Relaxed surfaces of BaFe2As2 (I4/mmm)

Miller indices refer to the conventional cell with roughly a = 4.0 Å, c = 13.0 Å. A slab's termination, or an adsorbate's site, needn't be the most stable one. Unless it was free, the lattice is the bulk crystal's, which may come from another functional.

A (001) slab (8 As, 4 Ba and 8 Fe atoms), relaxed in RPBE:
20
Lattice="5.8002 0 0 0 5.6765 0 0 0 28.8591" pbc="T T F"
Ba 2.9 2.838 8.338
As 2.9 0 9.769
As 0 2.838 9.819
Fe 1.447 1.408 11.158
Fe 4.353 1.408 11.158
Fe 1.447 4.268 11.158
Fe 4.353 4.268 11.158
As 0 0 12.495
As 2.9 2.838 12.494
Ba 2.9 0 14.406
Ba 0 2.838 14.453
As 0 0 16.366
As 2.9 2.838 16.364
Fe 1.453 1.43 17.701
Fe 4.347 1.43 17.701
Fe 1.453 4.246 17.701
Fe 4.347 4.246 17.701
As 2.9 0 19.04
As 0 2.838 19.09
Ba 0 0 20.521

A (001) slab with N added as an adsorbate (16 As, 8 Ba, 16 Fe and 1 N atoms), relaxed in RPBE with the first 22 atoms held:
41
Lattice="5.8002 5.6765 0 -5.8002 5.6765 0 0 0 28.8591" pbc="T T F"
Ba -2.9 2.838 7.088
Ba 2.9 2.838 7.088
As -2.9 5.676 8.519
As 2.9 5.676 8.519
As 0 2.838 8.569
As 0 8.515 8.569
Fe -4.353 4.268 9.908
Fe -1.447 4.268 9.908
Fe 1.447 4.268 9.908
Fe 4.353 4.268 9.908
Fe -4.353 7.085 9.908
Fe -1.447 7.085 9.908
Fe 1.447 7.085 9.908
Fe 4.353 7.085 9.908
As 0 0 11.245
As -2.9 2.838 11.244
As 2.9 2.838 11.244
As 0 5.676 11.245
Ba 0 2.838 13.203
Ba -2.9 5.676 13.156
Ba 2.9 5.676 13.156
Ba 0 8.515 13.203
As 0 0.04 15.102
As 0 5.637 15.102
As -2.894 8.515 15.114
As 2.895 8.514 15.114
Fe -4.33 4.299 16.395
Fe 4.331 4.299 16.395
Fe -1.469 7.054 16.395
Fe 1.47 7.054 16.395
Fe -1.443 1.456 16.471
Fe 1.444 1.456 16.471
Fe -1.443 4.221 16.47
Fe 1.444 4.221 16.47
As 0.001 8.515 17.648
As -2.9 5.677 17.777
As 2.901 5.676 17.777
As 0 2.839 17.88
Ba 0 5.971 19.454
N -0.002 8.514 19.475
Ba 0 11.057 19.455

A (001) slab (16 As, 8 Ba and 16 Fe atoms), relaxed in RPBE with the first 22 atoms held:
40
Lattice="5.8002 5.6765 0 -5.8002 5.6765 0 0 0 28.8591" pbc="T T F"
Ba -2.9 2.838 7.088
Ba 2.9 2.838 7.088
As -2.9 5.676 8.519
As 2.9 5.676 8.519
As 0 2.838 8.569
As 0 8.515 8.569
Fe -4.353 4.268 9.908
Fe -1.447 4.268 9.908
Fe 1.447 4.268 9.908
Fe 4.353 4.268 9.908
Fe -4.353 7.085 9.908
Fe -1.447 7.085 9.908
Fe 1.447 7.085 9.908
Fe 4.353 7.085 9.908
As 0 0 11.245
As -2.9 2.838 11.244
As 2.9 2.838 11.244
As 0 5.676 11.245
Ba 0 2.838 13.203
Ba -2.9 5.676 13.156
Ba 2.9 5.676 13.156
Ba 0 8.515 13.203
As 0 0.001 15.115
As -2.9 2.838 15.114
As 2.9 2.838 15.114
As 0 5.676 15.116
Fe -1.453 7.106 16.45
Fe 1.453 7.106 16.45
Fe -1.453 1.429 16.451
Fe 1.453 1.429 16.451
Fe -1.452 4.246 16.451
Fe 1.452 4.246 16.451
Fe -1.454 9.925 16.45
Fe 1.454 9.925 16.45
As 0 2.837 17.842
As -2.899 5.676 17.789
As 2.899 5.677 17.789
As 0 8.516 17.838
Ba 0 5.678 19.27
Ba 0 11.351 19.27
